Relaxed structures from a DFT study of these cases:
- an O vacancy with added N near the interface of amorphous Al2O3 on amorphous SiO2
- an O vacancy near the interface of amorphous Al2O3 on amorphous SiO2

They can include metastable forms and reference structures, such as a clean host or a free molecule. Learned potentials proposed many of the starting structures, and made any amorphous part.

A periodic cell (Al52NO147Si35, charge +2, net moment 1 μB), relaxed in HSE06:
235
Lattice="11 0 0 0 11 0 0 0 24.3453" pbc="T T T"
Al 5.412 1.05 0.038
Al 2.484 2.842 0.075
O 3.807 9.006 0.217
O 0.919 2.042 0.301
O 3.051 6.118 0.342
Si 7.007 7.453 0.258
O 4.127 2.185 0.421
Si 8.776 5.209 0.388
Al 5.892 4.838 0.606
O 2.2 10.765 0.828
Al 10.48 2.896 0.867
Al 0.499 0.482 1.119
Al 9.827 7.806 1.141
O 7.561 4.402 1.157
O 5.986 6.559 1.211
O 8.049 8.321 1.209
O 9.733 1.401 1.413
O 9.485 6.081 1.6
O 1.74 8.227 1.556
Al 3.702 10.218 1.571
O 5.134 0.254 1.688
O 2.606 3.491 1.754
Al 2.36 6.567 1.838
Al 4.17 2.853 2.127
O 5.374 4.093 2.111
O 10.874 3.588 2.451
O 10.463 8.553 2.562
Al 8.528 1.183 2.652
O 1.205 5.593 2.778
Al 7.429 9.042 2.814
O 7.468 10.786 2.761
O 0.487 10.993 2.847
Al 10.341 5.225 2.884
Al 5.39 6.815 2.919
Al 1.188 9.337 2.894
O 7.082 2.24 2.995
Al 7.077 4.089 2.953
O 5.821 8.469 3.017
Al 1.554 3.742 3.112
Al 5.932 0.839 3.209
O 3.633 6.584 3.186
O 3.056 9.925 3.178
O 4.385 1.952 3.649
O 8.681 4.387 3.696
O 1.587 2.11 3.978
O 6.303 5.623 3.952
O 8.386 8.256 4.055
O 9.337 1.171 4.194
Al 0.152 1.11 4.304
O 10.191 6.225 4.293
Al 10.211 7.967 4.267
O 2.773 4.12 4.427
O 0.972 8.565 4.482
Al 3.858 10.358 4.648
Al 3.066 5.798 4.704
O 5.563 10.862 4.709
Al 3.089 2.365 4.972
Al 9.121 5.13 5.243
O 2.959 0.553 5.626
O 3.648 8.857 5.603
O 0.168 10.787 5.627
O 10.75 2.466 5.698
Al 6.157 5.919 5.735
Al 9.019 1.879 5.777
Al 7.923 8.12 5.756
O 4.353 5.79 5.889
O 1.905 6.559 5.913
Al 1.958 8.302 5.868
O 8.05 9.895 6.049
O 8.054 6.278 6.1
Al 6.674 10.971 6.111
O 7.103 1.662 6.222
O 6.168 7.703 6.187
O 9.835 8.192 6.173
O 8.641 3.608 6.313
Al 1.589 0.041 6.594
O 10.443 5.306 6.582
Al 9.764 10.065 6.627
O 3.425 2.961 6.816
Al 4.861 8.652 6.845
O 6.011 4.479 6.895
Al 10.613 3.585 7.006
Al 7.129 3.186 7.117
O 9.332 0.774 7.158
Al 4.203 4.589 7.293
O 1.778 9.399 7.305
O 5.834 10.085 7.348
Al 1.383 5.744 7.422
Al 9.604 6.626 7.483
O 1.209 4.009 7.628
O 1.234 1.194 7.854
Al 2.199 2.686 8.176
O 3.035 5.74 8.211
O 0.253 6.838 8.377
O 8.632 7.858 8.45
O 10.391 9.998 8.382
Al 10.508 0.995 8.458
O 10.054 2.797 8.532
O 4.097 8.851 8.462
O 8.718 5.44 8.695
O 7.266 3.163 8.902
Al 2.496 9.359 8.943
O 4.374 3.976 9.117
Al 5.699 9.611 9.06
Al 7.569 6.679 9.345
Al 8.935 3.815 9.406
Al 9.609 8.88 9.459
O 6.226 8.007 9.577
O 5.181 0.187 9.748
Al 5.944 3.894 9.851
O 1.92 2.652 9.961
Al 3.323 5.228 9.965
O 2.472 10.798 9.982
O 6.307 5.557 10.133
Al 0.672 6.841 10.079
O 1.974 8.076 10.116
O 7.447 10.398 10.066
O 10.78 0.764 10.287
O 1.52 5.344 10.301
N 8.659 10.134 10.509
Al 6.537 0.996 10.701
Al 1.589 1.151 10.863
O 8.22 1.616 10.86
O 9.701 4.133 10.934
O 4.066 6.646 10.931
O 10.317 7.798 10.853
O 7.932 7.05 11.034
Al 5.913 7.101 11.125
Al 4.03 10.802 11.117
Si 9.42 0.634 11.207
O 5.949 2.723 11.213
Al 1.431 3.867 11.387
Si 3.015 7.819 11.425
O 3.865 9.135 11.577
O 3.249 4.135 11.686
O 5.665 0.181 12.038
Si 9.126 7.347 12.033
O 3.005 0.848 12.133
O 0.821 2.262 12.188
Si 9.22 4.451 12.44
O 7.606 4.271 12.536
O 2.005 7.283 12.548
O 9.876 0.705 12.737
O 6.074 7.877 12.674
Si 6.446 3.203 12.758
O 0.894 4.843 12.752
O 9.544 6.004 12.792
O 8.639 8.465 13.076
Si 3.64 4.089 13.288
Si 10.659 2.027 13.356
O 5.245 4.034 13.411
O 9.747 3.332 13.455
Si 6.035 0.406 13.606
O 6.82 1.848 13.572
Si 1.623 6.011 13.56
Si 7.098 8.527 13.731
Si 3.182 1.127 13.766
O 3.055 2.724 13.953
O 3.056 5.387 14.051
O 6.872 10.128 14.055
O 4.609 0.601 14.315
O 2.079 0.244 14.508
O 0.688 6.62 14.695
O 0.056 1.705 14.857
O 7.022 7.731 15.115
Si 0.993 0.65 15.651
O 0.173 10.386 16.144
Si 0.033 6.558 16.175
O 9.853 5.45 16.311
O 10.411 8 16.544
Si 6.892 7.825 16.734
O 1.746 1.355 16.852
O 7.213 9.402 17.061
O 1.226 6.207 17.17
O 5.432 7.344 17.217
Si 10.724 9.374 17.328
O 7.815 6.674 17.378
O 8.187 1.168 17.541
Si 8.861 5.477 17.615
O 1.736 3.72 17.834
O 8.202 3.977 17.791
O 3.265 8.375 17.947
Si 7.969 10.556 17.952
O 9.456 9.967 18.107
Si 1.904 2.178 18.219
O 3.471 5.713 18.228
Si 1.919 5.261 18.263
Si 4.264 7.138 18.295
Si 8.108 2.512 18.523
O 0.833 9.177 18.46
O 3.376 1.927 18.834
O 9.742 6.003 18.869
Si 2.304 9.033 19.063
O 0.853 1.587 19.322
O 7.092 10.627 19.299
O 6.733 2.254 19.363
O 2.85 10.465 19.509
O 9.271 2.53 19.666
O 1.146 5.409 19.684
O 4.745 7.229 19.852
Si 3.451 0.85 20.045
Si 6.491 0.853 20.164
Si 10.661 5.829 20.191
O 2.339 8.023 20.322
O 4.949 0.664 20.494
Si 0.923 1.413 20.951
Si 9.633 3.189 21.112
O 9.836 4.759 21.055
Si 3.681 7.491 21.067
O 10.802 7.053 21.206
O 2.519 1.386 21.28
O 0.308 0.086 21.631
O 7.202 0.755 21.585
O 0.062 2.602 21.597
O 4.28 8.701 21.948
O 3.394 6.22 21.994
O 8.461 2.917 22.189
O 9.817 9.13 22.28
Si 10.899 7.922 22.544
Si 7.909 1.522 22.787
Si 10.318 10.556 22.799
O 1.397 8.453 22.857
O 9.181 0.61 23.175
O 2.514 4.026 23.207
Si 3.468 5.314 23.336
Si 4.862 9.247 23.311
O 5.083 10.808 23.281
O 5.019 4.834 23.523
O 6.233 8.427 23.644
O 7.876 6.277 23.868
O 10.409 7.295 23.959
O 6.949 1.754 24.059
O 9.818 4.143 24.225
Al 1.87 9.167 24.341
O 0.027 10.238 24.269

A periodic cell (Al52NO147Si35, charge +2, net moment 1 μB), relaxed in HSE06:
235
Lattice="11 0 0 0 11 0 0 0 24.3453" pbc="T T T"
Al 5.378 1.08 0.004
Al 2.446 2.867 0.06
O 3.784 9.026 0.208
O 0.886 2.062 0.295
O 3.039 6.138 0.348
Si 6.982 7.478 0.26
O 4.087 2.205 0.398
Si 8.761 5.236 0.377
Al 5.882 4.861 0.589
O 2.171 10.783 0.805
Al 10.452 2.915 0.872
Al 0.472 0.496 1.1
O 7.547 4.427 1.148
Al 9.805 7.831 1.116
O 5.956 6.581 1.203
O 8.024 8.335 1.22
O 9.712 1.42 1.43
O 1.712 8.243 1.549
Al 3.677 10.252 1.547
O 9.465 6.108 1.591
O 5.11 0.287 1.659
O 2.58 3.527 1.738
Al 2.337 6.585 1.84
Al 4.143 2.885 2.096
O 5.364 4.103 2.085
O 10.85 3.6 2.46
O 10.422 8.598 2.533
Al 8.517 1.191 2.675
O 7.446 10.805 2.744
O 0.474 0.021 2.83
O 1.17 5.614 2.762
Al 7.411 9.061 2.83
Al 7.06 4.114 2.942
Al 10.31 5.242 2.876
Al 5.361 6.831 2.911
Al 1.169 9.362 2.877
O 7.083 2.264 3.005
O 5.807 8.479 3.033
Al 1.539 3.781 3.104
Al 5.912 0.876 3.168
O 3.605 6.604 3.2
O 3.034 9.957 3.157
O 4.373 2.003 3.622
O 8.665 4.426 3.686
O 6.27 5.631 3.931
O 1.594 2.14 3.955
O 8.369 8.324 4.11
O 9.319 1.131 4.234
Al 10.175 7.996 4.221
Al 0.158 1.151 4.269
O 10.161 6.268 4.271
O 2.744 4.16 4.436
O 0.928 8.566 4.451
Al 3.836 10.385 4.63
Al 3.063 5.831 4.737
O 5.537 10.922 4.657
Al 3.096 2.407 4.952
Al 9.088 5.194 5.233
O 2.961 0.598 5.606
O 3.539 8.892 5.584
O 0.207 10.795 5.565
O 10.753 2.478 5.667
Al 6.154 5.94 5.715
Al 9.038 1.879 5.815
Al 7.867 8.142 5.83
O 4.359 5.796 5.91
Al 1.86 8.338 5.879
O 1.907 6.599 5.952
Al 6.596 0.018 6.092
O 7.997 6.31 6.052
O 7.974 9.941 6.059
O 6.103 7.73 6.172
O 9.859 8.286 6.191
O 7.171 1.661 6.324
O 8.661 3.631 6.286
Al 9.715 10.117 6.399
Al 1.603 0.078 6.575
O 10.403 5.396 6.562
O 3.479 2.99 6.828
Al 4.759 8.636 6.803
Al 10.622 3.675 6.911
O 6.059 4.498 6.888
O 9.479 0.695 7.177
Al 7.185 3.228 7.164
O 5.598 10.153 7.199
Al 4.272 4.596 7.328
O 1.66 9.442 7.344
O 1.219 4.037 7.538
Al 1.439 5.774 7.473
Al 9.685 6.757 7.528
O 1.266 1.232 7.824
Al 2.217 2.729 8.132
O 3.07 5.678 8.231
O 8.419 7.881 8.27
O 10.074 2.872 8.42
O 0.303 6.868 8.397
O 4.043 8.814 8.445
Al 10.58 1.146 8.493
O 8.875 5.495 8.739
Al 5.573 9.784 8.946
O 7.397 3.262 8.95
Al 2.442 9.348 8.98
O 10.277 10.188 8.967
O 4.56 4.077 9.161
Al 9.069 3.873 9.403
Al 7.659 6.593 9.357
O 7.191 10.426 9.435
O 6.29 8.123 9.633
O 4.954 0.278 9.707
Al 8.11 8.97 9.684
O 2.051 2.728 9.912
Al 6.078 3.901 9.969
Al 3.33 5.14 9.986
O 2.395 10.761 10.035
Al 0.668 6.847 10.131
O 2.002 8.05 10.15
N 9.656 9.992 10.134
O 10.917 1.158 10.267
O 1.546 5.338 10.28
O 6.489 5.616 10.282
Al 6.576 0.766 10.527
O 8.307 7.49 10.792
Al 1.693 1.247 10.853
O 8.274 1.22 10.896
O 9.849 4.07 10.936
O 4.072 6.597 10.88
Si 9.676 0.516 11.123
O 5.96 2.53 11.124
Al 5.786 7.152 11.079
Al 4.018 10.756 11.117
Al 1.399 3.94 11.422
O 10.721 7.459 11.407
Si 3.04 7.784 11.429
O 3.976 9.055 11.512
O 3.232 4.125 11.727
O 5.752 10.984 11.936
O 3.051 0.825 12.14
Si 9.305 7.297 12.107
O 0.955 2.331 12.232
O 7.626 3.969 12.284
Si 9.201 4.316 12.406
O 6.244 7.723 12.624
O 10.131 0.595 12.663
Si 6.437 2.99 12.668
O 2.235 7.278 12.692
O 0.854 4.939 12.761
O 9.168 5.863 12.813
O 8.742 8.383 13.158
Si 10.758 1.975 13.33
O 5.301 3.928 13.312
Si 3.683 4.01 13.31
O 9.755 3.217 13.424
Si 6.077 0.231 13.513
O 6.815 1.69 13.541
Si 1.684 6.01 13.605
Si 7.195 8.399 13.741
Si 3.239 1.039 13.778
O 3.17 2.632 14.004
O 6.92 9.991 14.028
O 3.063 5.264 14.113
O 4.649 0.405 14.228
O 2.124 0.186 14.535
O 0.737 6.63 14.73
O 0.123 1.69 14.847
O 7.027 7.63 15.13
Si 1.028 0.624 15.656
Si 0.048 6.557 16.191
O 0.168 10.388 16.154
O 9.865 5.448 16.306
O 10.414 7.994 16.559
Si 6.899 7.782 16.743
O 1.778 1.329 16.863
O 7.223 9.365 17.045
O 1.221 6.206 17.211
O 5.435 7.315 17.228
Si 10.722 9.373 17.334
O 7.822 6.647 17.415
O 8.192 1.143 17.536
Si 8.875 5.452 17.61
O 1.718 3.706 17.84
O 8.217 3.95 17.77
O 3.262 8.351 17.941
Si 7.962 10.529 17.941
O 9.449 9.949 18.12
Si 1.906 2.166 18.223
O 3.473 5.688 18.24
Si 1.919 5.243 18.281
Si 4.261 7.117 18.298
Si 8.118 2.491 18.51
O 0.839 9.193 18.461
O 3.374 1.94 18.856
O 9.762 5.959 18.867
Si 2.311 9.033 19.051
O 0.852 1.563 19.32
O 7.059 10.607 19.273
O 6.744 2.24 19.353
O 2.883 10.459 19.489
O 9.278 2.525 19.658
O 1.162 5.388 19.713
O 4.737 7.222 19.857
Si 3.455 0.846 20.05
Si 6.49 0.84 20.15
Si 10.671 5.811 20.196
O 2.331 8.032 20.319
O 4.951 0.681 20.51
Si 0.915 1.394 20.948
Si 9.636 3.181 21.105
O 9.845 4.752 21.073
Si 3.669 7.498 21.062
O 10.79 7.056 21.191
O 2.508 1.354 21.288
O 0.283 0.075 21.631
O 7.222 0.731 21.562
O 0.061 2.588 21.594
O 4.271 8.71 21.94
O 3.371 6.24 22
O 8.457 2.91 22.176
O 9.786 9.127 22.278
Si 10.877 7.923 22.529
Si 7.895 1.52 22.77
O 1.371 8.462 22.849
Si 10.29 10.552 22.796
O 9.161 0.611 23.192
O 2.478 4.056 23.202
Si 3.445 5.334 23.337
Si 4.841 9.267 23.302
O 5.046 10.83 23.261
O 4.994 4.846 23.515
O 6.217 8.463 23.649
O 7.848 6.302 23.864
O 10.384 7.291 23.943
O 6.917 1.773 24.024
O 9.801 4.163 24.225
Al 1.847 9.177 24.329
O 10.996 10.234 24.271

A periodic cell (Al52NO147Si35, charge +1), relaxed in HSE06:
235
Lattice="11 0 0 0 11 0 0 0 24.3453" pbc="T T T"
Al 1.875 9.168 0.012
Al 5.41 1.043 0.058
Al 2.486 2.838 0.086
O 3.813 9 0.236
O 0.92 2.04 0.301
O 3.038 6.117 0.349
Si 7.007 7.453 0.273
O 4.132 2.187 0.43
Si 8.77 5.204 0.396
Al 5.885 4.839 0.617
O 2.213 10.766 0.836
Al 10.479 2.891 0.871
Al 0.508 0.48 1.127
O 7.553 4.398 1.159
O 5.981 6.558 1.217
Al 9.823 7.798 1.171
O 8.048 8.318 1.224
O 9.73 1.393 1.4
O 9.482 6.071 1.607
O 1.737 8.23 1.569
Al 3.705 10.207 1.599
O 5.132 0.25 1.698
O 2.603 3.49 1.756
Al 2.351 6.564 1.851
Al 4.166 2.856 2.142
O 5.369 4.095 2.118
O 10.87 3.577 2.453
Al 8.529 1.178 2.65
O 10.461 8.547 2.586
O 1.192 5.584 2.771
Al 7.423 9.04 2.837
O 7.468 10.783 2.759
O 0.49 10.987 2.847
Al 10.327 5.209 2.899
Al 5.384 6.814 2.933
Al 1.187 9.332 2.922
O 7.082 2.24 2.988
Al 7.073 4.092 2.966
O 5.808 8.472 3.004
Al 1.551 3.736 3.119
Al 5.93 0.841 3.224
O 3.626 6.578 3.191
O 3.058 9.914 3.201
O 4.393 1.957 3.655
O 8.682 4.391 3.693
O 1.598 2.099 3.968
O 6.299 5.622 3.954
O 8.373 8.235 4.062
O 9.345 1.17 4.181
Al 0.159 1.111 4.316
O 10.193 6.214 4.302
Al 10.209 7.956 4.297
O 2.772 4.115 4.42
O 0.983 8.547 4.498
Al 3.066 5.791 4.717
Al 3.867 10.333 4.679
O 5.567 10.855 4.707
Al 3.09 2.357 4.985
Al 9.12 5.124 5.262
O 2.959 0.541 5.629
O 3.667 8.838 5.634
O 0.181 10.782 5.617
O 10.75 2.487 5.67
Al 9.018 1.885 5.763
Al 6.16 5.919 5.75
Al 7.924 8.11 5.779
O 4.356 5.777 5.886
O 1.905 6.545 5.919
Al 1.973 8.29 5.891
O 8.053 9.89 6.036
O 8.039 6.266 6.098
Al 6.681 10.967 6.119
O 7.102 1.662 6.196
O 6.164 7.7 6.208
O 9.832 8.187 6.167
O 8.629 3.604 6.293
Al 1.59 0.029 6.609
O 10.429 5.294 6.591
Al 9.763 10.065 6.624
O 3.423 2.953 6.802
O 6.006 4.465 6.889
Al 4.873 8.656 6.91
Al 10.624 3.576 7.011
O 9.343 0.782 7.124
Al 7.129 3.177 7.111
Al 4.203 4.579 7.297
O 1.79 9.39 7.316
O 5.836 10.097 7.347
Al 1.402 5.739 7.443
Al 9.622 6.609 7.531
O 1.223 4.004 7.62
O 1.224 1.2 7.841
Al 2.205 2.676 8.184
O 3.051 5.747 8.212
O 0.273 6.82 8.371
O 10.378 9.995 8.352
Al 10.49 0.968 8.467
O 10.048 2.785 8.514
O 8.648 7.845 8.465
O 4.126 8.864 8.508
O 8.722 5.415 8.718
O 7.255 3.155 8.885
Al 2.519 9.357 8.959
O 4.345 3.952 9.102
Al 5.832 9.686 9.102
Al 8.934 3.769 9.432
Al 7.574 6.67 9.357
Al 9.509 8.983 9.492
O 6.258 8.018 9.584
O 5.108 0.253 9.696
Al 5.925 3.883 9.825
O 7.393 10.513 9.817
O 1.9 2.653 9.957
Al 3.321 5.234 9.974
O 2.442 10.8 9.973
O 6.262 5.555 10.083
Al 0.648 6.861 10.083
O 1.964 8.08 10.124
O 10.772 0.755 10.276
O 1.514 5.361 10.303
Al 6.567 0.973 10.598
N 8.575 10.095 10.594
Al 1.547 1.141 10.847
O 8.241 1.653 10.823
O 10.284 7.798 10.85
O 9.771 4.124 10.923
O 4.06 6.66 10.934
O 7.904 6.961 11.07
Al 5.913 7.104 11.113
Al 4.027 10.825 11.075
Si 9.354 0.545 11.153
O 5.945 2.712 11.175
Al 1.409 3.863 11.372
Si 3.013 7.836 11.428
O 3.839 9.165 11.586
O 3.249 4.14 11.662
O 5.701 0.166 11.972
Si 9.114 7.332 12.029
O 3.007 0.863 12.106
O 0.817 2.251 12.183
Si 9.247 4.439 12.418
O 7.629 4.255 12.471
O 2.014 7.289 12.563
O 9.852 0.675 12.687
Si 6.466 3.186 12.699
O 6.05 7.873 12.67
O 0.918 4.829 12.763
O 9.575 5.987 12.78
O 8.632 8.391 13.13
Si 10.623 1.984 13.307
Si 3.665 4.088 13.255
O 9.746 3.314 13.444
O 5.272 4.03 13.364
Si 6.06 0.395 13.536
O 6.837 1.842 13.534
Si 1.651 6.002 13.553
Si 3.206 1.133 13.728
Si 7.084 8.518 13.717
O 3.083 2.729 13.937
O 3.092 5.386 14.033
O 6.875 10.12 14.038
O 4.635 0.596 14.255
O 2.116 0.257 14.504
O 0.726 6.593 14.712
O 0.022 1.647 14.814
O 6.966 7.738 15.119
Si 0.996 0.643 15.61
O 0.232 10.348 16.124
Si 0.047 6.546 16.173
O 9.872 5.434 16.33
O 10.406 7.984 16.531
Si 6.882 7.826 16.73
O 1.699 1.378 16.83
O 7.205 9.4 17.076
O 1.225 6.223 17.201
O 5.437 7.333 17.253
Si 10.736 9.36 17.301
O 7.824 6.679 17.363
O 8.18 1.177 17.535
Si 8.865 5.484 17.617
O 1.734 3.728 17.842
O 8.201 3.986 17.807
Si 7.978 10.56 17.939
O 3.266 8.371 17.965
O 9.471 9.984 18.063
Si 1.888 2.178 18.198
Si 1.913 5.264 18.28
O 3.467 5.711 18.262
Si 4.264 7.135 18.319
Si 8.103 2.515 18.521
O 0.816 9.141 18.462
O 3.365 1.907 18.798
O 9.731 6.017 18.884
Si 2.286 9.02 19.068
O 0.845 1.594 19.316
O 7.135 10.632 19.311
O 6.726 2.254 19.36
O 2.811 10.461 19.511
O 9.261 2.518 19.671
O 1.134 5.398 19.701
O 4.741 7.232 19.878
Si 3.442 0.842 20.018
Si 6.49 0.848 20.156
Si 10.65 5.826 20.203
O 2.329 8.019 20.335
O 4.943 0.63 20.445
Si 0.928 1.422 20.942
Si 9.626 3.182 21.114
O 9.814 4.754 21.054
Si 3.67 7.492 21.085
O 10.804 7.034 21.236
O 2.527 1.401 21.258
O 0.32 0.095 21.63
O 7.164 0.768 21.594
O 0.062 2.607 21.592
O 3.382 6.217 22.005
O 4.269 8.7 21.968
O 8.458 2.907 22.194
O 9.837 9.132 22.273
Si 10.906 7.92 22.563
Si 7.9 1.514 22.792
Si 10.331 10.558 22.795
O 1.407 8.445 22.874
O 9.173 0.595 23.155
O 2.514 4.02 23.213
Si 3.461 5.313 23.348
Si 4.862 9.246 23.329
O 5.08 10.808 23.29
O 5.014 4.839 23.531
O 6.236 8.427 23.652
O 7.877 6.279 23.877
O 10.406 7.312 23.981
O 6.951 1.741 24.07
O 9.812 4.139 24.228
O 0.042 10.249 24.262

A periodic cell (Al52NO147Si35, charge +1, net moment 2 μB), relaxed in HSE06:
235
Lattice="11 0 0 0 11 0 0 0 24.3453" pbc="T T T"
Al 2.386 8.402 0.04
Al 5.375 1.002 0.119
Al 2.519 2.907 0.136
O 2.889 6.341 0.198
Si 7.13 7.412 0.26
O 1.062 1.956 0.379
Si 8.904 5.149 0.419
O 4.186 8.716 0.353
O 4.094 2.159 0.508
Al 6.011 4.818 0.59
O 2.36 10.287 0.603
Al 0.862 0.219 0.758
Al 10.532 2.805 0.856
O 9.484 1.517 1.212
O 7.659 4.349 1.155
O 6.074 6.541 1.192
Al 9.858 7.756 1.216
O 8.098 8.297 1.262
O 9.564 6.033 1.646
Al 3.823 10.031 1.589
O 5.143 0.193 1.733
O 1.872 7.987 1.694
O 2.661 3.701 1.766
Al 2.403 6.312 1.928
O 5.453 4.104 2.085
Al 4.191 2.94 2.175
O 10.936 3.544 2.411
O 0.62 10.86 2.513
Al 8.516 1.249 2.573
O 10.523 8.519 2.591
Al 7.423 9.082 2.836
O 7.496 10.825 2.788
Al 5.451 6.76 2.925
Al 1.264 9.189 2.859
Al 7.144 4.096 2.994
Al 10.338 5.146 2.988
O 1.213 5.534 2.962
O 5.828 8.439 2.994
O 7.098 2.259 3.103
Al 1.542 3.682 3.183
O 3.704 6.426 3.183
O 3.078 9.872 3.171
Al 5.935 0.852 3.253
O 4.426 1.986 3.634
O 8.773 4.37 3.694
Al 0.326 0.882 3.915
O 1.669 1.994 3.891
O 6.383 5.597 3.947
O 9.594 1.326 3.987
O 8.403 8.404 4.11
O 10.167 6.259 4.33
Al 10.206 7.989 4.316
O 2.772 4.062 4.442
O 0.98 8.556 4.505
Al 3.871 10.286 4.671
O 5.558 10.832 4.689
Al 3.034 5.751 4.761
Al 3.162 2.336 4.981
Al 9.124 5.171 5.33
Al 9.405 2.342 5.42
O 10.885 3.243 5.443
O 0.26 10.895 5.456
O 3.007 0.534 5.601
O 3.562 8.812 5.621
O 4.403 5.708 5.824
Al 6.22 5.931 5.762
Al 7.895 8.206 5.81
O 8.022 6.381 6.036
Al 1.873 8.331 5.956
O 8.376 3.625 6.069
O 1.991 6.59 6.111
Al 6.503 0.02 6.229
O 6.114 7.715 6.177
O 9.858 8.347 6.181
O 7.982 10.021 6.17
Al 9.723 10.397 6.413
Al 1.609 0.153 6.574
O 6.566 1.647 6.645
O 3.515 2.957 6.698
O 10.297 5.435 6.714
O 9.497 1.195 6.752
Al 4.733 8.52 6.884
Al 10.969 3.886 7.032
O 6.09 4.589 7.036
Al 7.102 3.161 7.156
Al 4.32 4.549 7.258
O 1.681 9.516 7.346
O 5.611 9.984 7.279
Al 9.774 6.865 7.566
O 1.263 1.426 7.726
O 1.526 4.22 7.698
Al 1.807 5.939 7.809
O 10.097 10.449 8.206
Al 10.503 1.289 8.312
Al 2.505 2.806 8.254
O 3.507 5.866 8.326
O 10.12 3.071 8.399
O 0.418 6.948 8.44
O 8.649 8.064 8.422
O 3.98 8.755 8.517
O 8.703 5.669 8.747
O 7.351 3.282 8.966
O 4.23 3.622 8.99
Al 2.416 9.391 9.003
Al 5.646 9.593 9.014
Al 8.805 9.661 9.047
Al 8.97 4.03 9.341
Al 7.665 6.938 9.363
O 7.275 10.376 9.39
O 6.182 7.912 9.62
O 5.012 0.109 9.734
Al 5.818 3.657 9.825
O 1.9 2.716 9.948
O 2.398 10.848 9.991
Al 3.692 5.326 10.106
O 10.815 0.978 10.217
O 1.72 5.454 10.173
Al 0.654 6.881 10.211
O 1.873 8.208 10.278
O 5.614 5.301 10.369
Al 6.588 0.658 10.54
Al 1.601 1.241 10.847
N 9.471 9.857 10.816
O 8.253 1.174 10.947
O 9.749 4.136 10.899
O 5.922 2.42 11.11
O 7.761 6.74 11.102
O 3.979 6.851 11.11
O 10.284 7.368 11.132
Al 3.988 10.809 11.133
Al 5.828 6.969 11.217
Si 9.656 0.55 11.302
Al 1.502 3.966 11.271
Si 2.901 7.962 11.598
O 3.303 4.154 11.673
O 3.668 9.293 11.869
O 5.755 10.936 11.965
O 3.058 0.97 12.087
Si 9.023 7.099 12.098
O 0.917 2.365 12.205
O 7.588 3.988 12.273
Si 9.166 4.314 12.4
Si 6.416 2.983 12.618
O 0.874 4.947 12.599
O 1.942 7.366 12.726
O 10.152 0.68 12.805
O 6.01 7.763 12.774
O 9.263 5.798 13.006
O 8.554 8.32 13.046
O 5.287 3.893 13.321
Si 3.682 4.046 13.272
Si 10.804 2.074 13.386
O 9.738 3.248 13.439
Si 6.055 0.261 13.526
O 6.826 1.701 13.516
Si 1.608 5.989 13.557
Si 3.214 1.12 13.725
Si 7.069 8.428 13.78
O 3.097 2.708 13.992
O 3.046 5.331 14.021
O 6.874 10.027 14.106
O 4.623 0.514 14.216
O 2.091 0.235 14.45
O 0.654 6.432 14.749
O 0.175 1.807 14.913
O 7.078 7.732 15.229
Si 1.065 0.664 15.635
Si 10.985 6.544 16.201
O 0.226 10.418 16.16
O 9.805 5.457 16.425
O 10.362 8.023 16.425
O 1.88 1.326 16.826
Si 6.883 7.849 16.833
O 5.409 7.311 17.215
O 1.159 6.293 17.26
O 7.116 9.424 17.269
Si 10.698 9.358 17.267
O 7.802 6.727 17.541
O 8.168 1.187 17.584
O 1.739 3.761 17.668
Si 8.846 5.521 17.742
O 8.205 4.015 17.926
O 3.234 8.349 17.919
Si 1.903 2.242 18.139
O 9.453 9.977 18.06
Si 7.974 10.592 18.062
Si 1.88 5.258 18.245
O 3.435 5.712 18.256
Si 4.238 7.129 18.283
O 0.745 9.003 18.422
Si 8.022 2.523 18.569
O 3.328 2.025 18.869
O 9.755 6.064 18.973
Si 2.232 9.01 18.991
O 0.774 1.729 19.202
O 6.538 2.288 19.206
O 2.637 10.527 19.255
O 7.282 10.767 19.524
O 1.125 5.257 19.685
O 9.068 2.438 19.826
O 4.742 7.264 19.834
Si 3.346 0.796 19.926
Si 6.345 0.955 20.129
O 4.846 0.406 20.221
Si 10.681 5.744 20.264
O 2.367 8.121 20.339
Si 0.816 1.399 20.806
O 9.744 4.702 21.056
Si 3.692 7.516 21.051
O 2.399 1.231 21.191
Si 9.592 3.134 21.205
O 10.991 0.109 21.284
O 10.992 6.84 21.372
O 6.646 1.337 21.639
O 0.084 2.61 21.573
O 3.397 6.195 21.918
O 4.327 8.619 22.046
O 9.928 8.977 22.118
O 8.575 2.838 22.42
Si 10.119 10.514 22.529
Si 0.012 7.87 22.599
O 8.692 0.233 22.717
Si 7.729 1.515 22.8
O 1.519 8.348 22.923
O 2.509 4.069 23.251
Si 3.445 5.366 23.3
Si 5.06 9.149 23.346
O 5.124 10.72 23.372
O 6.472 8.37 23.532
O 4.971 4.912 23.613
O 7.997 6.221 23.895
O 10.479 7.353 24.038
O 10.836 10.517 23.958
O 6.901 1.727 24.169
O 10.005 4.16 24.236
